Relaxed structures: P63/mmc Nb2GaC(0001) on Fm-3m PtIn2(111)

9 cells of Nb2GaC(0001) on 4 of PtIn2(111), with [2-1-10] along [10-1]; the film is strained by −3.7% and −3.7% in the plane and +3.1% along its normal. The learned potential PET-MAD placed the film on the substrate, for up to three pairs of terminations. DFT then relaxed up to 6 Å on each side of the interface, with the rest of the substrate held and the rest of the film rigid, and the same atoms of each slab alone.

The interface (18 C, 18 Ga, 32 In, 36 Nb and 16 Pt atoms), relaxed in r2SCAN+rVV10:
120
Lattice="9.0322 0 0 -4.5161 7.8221 0 0 0 40.32" pbc="T T F"
In 0.005 2.608 6.881
In 4.521 2.608 6.881
In -2.253 6.519 6.881
In 2.264 6.519 6.881
Pt 0.005 0 7.717
Pt 4.522 0 7.717
Pt -2.253 3.911 7.717
Pt 2.264 3.911 7.717
In 2.263 1.305 8.643
In 6.779 1.305 8.643
In 0.005 5.216 8.643
In 4.521 5.216 8.643
In 0.003 0.002 10.483
In 4.519 0.002 10.483
In -2.255 3.913 10.483
In 2.261 3.913 10.483
Pt 2.258 1.304 11.399
Pt 6.774 1.304 11.399
Pt 0 5.215 11.399
Pt 4.516 5.215 11.399
In 0 2.607 12.321
In 4.516 2.607 12.321
In -2.258 6.519 12.321
In 2.258 6.519 12.321
In 2.258 1.304 14.165
In 6.774 1.304 14.165
In 0 5.215 14.165
In 4.516 5.215 14.165
Pt 4.55 2.587 15.046
Pt -0.048 2.592 15.055
Pt 2.247 6.567 15.056
Pt -2.274 6.528 15.185
In 2.247 3.918 15.721
In 4.484 0.011 16.112
In 9.015 0.009 16.134
In 6.747 3.933 16.112
In -0.062 2.59 17.785
In 4.511 2.607 17.768
In 2.239 6.577 17.787
In -2.301 6.543 17.968
Pt 2.218 3.931 18.335
In 6.723 1.334 19.149
Pt -2.282 3.975 19.185
Pt -0.065 7.806 19.192
Pt 4.512 7.819 19.241
In 2.237 1.518 19.4
In 0.124 5.138 19.394
In 4.317 5.119 19.399
Nb -2.233 6.493 21.433
Nb 2.281 3.888 21.619
Nb 0.739 1.268 21.785
Nb 3.802 1.268 21.767
Nb -0.774 3.881 21.775
Nb 5.31 3.88 21.765
Nb 0.758 6.536 21.777
Nb 3.778 6.532 21.786
Nb 6.796 1.279 21.89
C 2.265 0.405 22.932
C -0.763 5.644 22.933
C 5.288 5.642 22.932
C 0.77 3.04 22.968
C 3.758 3.035 22.968
C 2.26 5.62 22.969
C 5.275 0.422 23.053
C 8.287 0.419 23.067
C 6.779 3.026 23.051
Nb 2.26 2.174 24.25
Nb 0.756 4.768 24.25
Nb 3.755 4.761 24.25
Nb -0.73 2.175 24.306
Nb 5.254 2.171 24.302
Nb -2.262 4.804 24.253
Nb -3.732 7.358 24.265
Nb -0.785 7.363 24.254
Nb 2.259 7.351 24.307
Ga 0.761 1.288 26.506
Ga 3.772 1.288 26.506
Ga 6.783 1.288 26.506
Ga -0.744 3.896 26.506
Ga 2.266 3.896 26.506
Ga 5.277 3.896 26.506
Ga -2.25 6.503 26.506
Ga 0.761 6.503 26.506
Ga 3.772 6.503 26.506
Nb -0.744 2.157 28.713
Nb 2.267 2.157 28.713
Nb 5.277 2.157 28.713
Nb -2.25 4.764 28.713
Nb 0.761 4.764 28.713
Nb 3.772 4.764 28.713
Nb -3.755 7.372 28.713
Nb -0.744 7.372 28.713
Nb 2.267 7.372 28.713
C 2.266 0.419 30.002
C 5.277 0.419 30.002
C 8.287 0.419 30.002
C 0.76 3.026 30.002
C 3.771 3.026 30.002
C 6.782 3.026 30.002
C -0.745 5.633 30.002
C 2.266 5.633 30.002
C 5.277 5.633 30.002
Nb 0.762 1.288 31.264
Nb 3.773 1.288 31.264
Nb 6.783 1.288 31.264
Nb -0.743 3.895 31.264
Nb 2.267 3.895 31.264
Nb 5.278 3.895 31.264
Nb -2.249 6.503 31.264
Nb 0.762 6.503 31.264
Nb 3.773 6.503 31.264
Ga -0.741 2.157 33.464
Ga 2.269 2.157 33.464
Ga 5.28 2.157 33.464
Ga -2.247 4.764 33.464
Ga 0.764 4.764 33.464
Ga 3.775 4.764 33.464
Ga -3.752 7.371 33.464
Ga -0.741 7.371 33.464
Ga 2.269 7.371 33.464

The strained slab of P63/mmc Nb2GaC(0001) alone (18 C, 18 Ga and 36 Nb atoms), relaxed in r2SCAN+rVV10:
72
Lattice="9.0322 0 0 -4.5161 7.8221 0 0 0 25.6" pbc="T T F"
Nb 0.75 1.292 6.935
Nb 3.76 1.292 6.936
Nb 6.771 1.292 6.936
Nb -0.756 3.899 6.936
Nb 2.255 3.899 6.937
Nb 5.266 3.899 6.935
Nb -2.261 6.507 6.937
Nb 0.75 6.507 6.935
Nb 3.76 6.507 6.936
C 2.243 0.43 8.165
C 5.254 0.429 8.165
C 8.265 0.43 8.165
C 0.738 3.037 8.165
C 3.749 3.037 8.166
C 6.759 3.037 8.165
C -0.767 5.644 8.165
C 2.243 5.645 8.165
C 5.254 5.644 8.165
Nb -0.774 2.172 9.451
Nb 2.237 2.172 9.451
Nb 5.247 2.172 9.451
Nb -2.279 4.779 9.451
Nb 0.731 4.779 9.451
Nb 3.742 4.779 9.451
Nb -3.785 7.386 9.451
Nb -0.774 7.387 9.451
Nb 2.237 7.387 9.451
Ga 0.74 1.298 11.687
Ga 3.75 1.298 11.687
Ga 6.761 1.298 11.687
Ga -0.766 3.905 11.687
Ga 2.245 3.905 11.687
Ga 5.256 3.905 11.687
Ga -2.271 6.513 11.687
Ga 0.74 6.513 11.687
Ga 3.75 6.513 11.687
Nb -0.766 2.167 13.894
Nb 2.245 2.167 13.894
Nb 5.256 2.167 13.894
Nb -2.271 4.774 13.894
Nb 0.74 4.774 13.894
Nb 3.75 4.774 13.894
Nb -3.776 7.382 13.894
Nb -0.766 7.382 13.894
Nb 2.245 7.382 13.894
C 2.244 0.428 15.183
C 5.255 0.428 15.183
C 8.266 0.428 15.183
C 0.739 3.036 15.183
C 3.75 3.036 15.183
C 6.76 3.036 15.183
C -0.766 5.643 15.183
C 2.244 5.643 15.183
C 5.255 5.643 15.183
Nb 0.74 1.298 16.445
Nb 3.751 1.298 16.445
Nb 6.762 1.298 16.445
Nb -0.765 3.905 16.445
Nb 2.246 3.905 16.445
Nb 5.256 3.905 16.445
Nb -2.27 6.512 16.445
Nb 0.74 6.512 16.445
Nb 3.751 6.512 16.445
Ga -0.763 2.166 18.645
Ga 2.248 2.166 18.645
Ga 5.259 2.166 18.645
Ga -2.268 4.774 18.645
Ga 0.743 4.774 18.645
Ga 3.753 4.774 18.645
Ga -3.774 7.381 18.645
Ga -0.763 7.381 18.645
Ga 2.248 7.381 18.645
